Relaxed surfaces of La2Ni3Ga5 (Ibam)

Miller indices refer to the conventional cell with roughly a = 10.1 Å, b = 12.4 Å, c = 5.7 Å. A slab's termination, or an adsorbate's site, needn't be the most stable one. Unless it was free, the lattice is the bulk crystal's, which may come from another functional.

A (010) slab with Ga8La8Ni2 beyond the crystal's formula (Ga48La24Ni26, net moment 0.8 μB), relaxed in r2SCAN:
98
Lattice="10.138 0 0 0 11.3243 0 0 0 31.8671" pbc="T T F"
Ga 9.05 11.306 8.122
La 7.685 2.77 8.485
La 7.598 8.596 8.539
La 2.308 11.312 8.497
Ni 6.672 11.296 8.515
La 2.531 5.745 8.751
Ga 4.977 1.446 9.457
Ga 5.096 4.2 9.538
Ga 4.919 9.887 9.467
Ga 0.033 1.525 9.875
Ga 0.019 4.272 9.883
Ga 10.098 7.088 9.913
Ga 0.033 9.753 9.859
Ni 8.668 2.88 11.196
Ni 1.52 5.706 11.196
Ni 8.567 8.441 11.205
Ni 1.402 11.31 11.154
La 7.492 11.301 11.239
La 2.64 2.83 11.286
La 7.433 5.669 11.258
La 2.685 8.52 11.318
Ga 3.877 0.035 11.489
Ga 6.211 2.805 11.525
Ga 3.99 5.64 11.545
Ga 6.092 8.51 11.509
Ga 10.115 1.422 12.604
Ga 10.134 4.274 12.611
Ga 10.118 7.081 12.626
Ga 10.106 9.883 12.603
Ni 5.057 1.399 13.129
Ni 5.077 4.225 13.143
Ni 5.068 7.075 13.135
Ni 5.043 9.957 13.127
Ga 6.679 0.003 14.247
La 2.296 0 14.335
Ga 3.464 2.832 14.252
La 7.825 2.829 14.338
Ga 6.676 5.657 14.258
Ga 3.478 8.5 14.278
Ni 9.121 0.005 14.384
Ni 1.02 2.82 14.362
La 2.32 5.665 14.361
Ni 9.124 5.665 14.383
Ni 1.018 8.5 14.375
La 7.797 8.5 14.351
Ga 5.067 1.41 15.733
Ga 5.08 4.24 15.746
Ga 5.074 7.069 15.743
Ga 5.062 9.928 15.75
Ga 0.002 1.421 16.134
Ga 0.007 4.228 16.117
Ga 10.133 7.086 16.124
Ga 10.127 9.915 16.121
Ni 4.049 0.011 17.505
La 7.382 0.002 17.529
La 2.773 2.831 17.532
Ni 6.086 2.826 17.483
Ni 4.051 5.655 17.492
La 7.41 5.655 17.516
La 2.749 8.49 17.506
Ni 6.083 8.49 17.484
Ga 1.605 -0.001 17.615
Ga 8.528 2.828 17.62
Ga 1.591 5.655 17.589
Ga 8.531 8.499 17.609
Ni 0.012 1.432 18.738
Ni 0.026 4.199 18.74
Ni 0.001 7.081 18.732
Ni 10.13 9.931 18.724
Ga 5.089 7.074 19.241
Ga 5.092 1.409 19.263
Ga 5.101 4.273 19.265
Ga 5.073 9.882 19.256
Ga 8.996 0.026 20.342
Ga 1.079 8.515 20.322
Ga 1.192 2.796 20.378
Ga 9.115 5.645 20.358
La 2.384 5.636 20.549
La 2.429 0.001 20.581
La 7.715 2.854 20.628
La 7.774 8.486 20.609
Ni 3.667 2.845 20.714
Ni 6.64 5.714 20.662
Ni 3.549 8.449 20.671
Ni 6.539 11.276 20.671
Ga 5.036 1.306 21.992
Ga 5.036 4.402 22.008
Ga 5.109 7.068 21.954
Ga 5.05 9.883 21.984
Ga 10.111 9.955 22.329
Ga 0.092 1.385 22.41
Ga 0.15 4.268 22.4
La 2.538 8.411 23.116
La 7.609 5.56 23.328
La 7.522 0.061 23.382
La 2.761 2.843 23.37
Ni 8.535 2.859 23.352
Ga 6.157 2.849 23.745
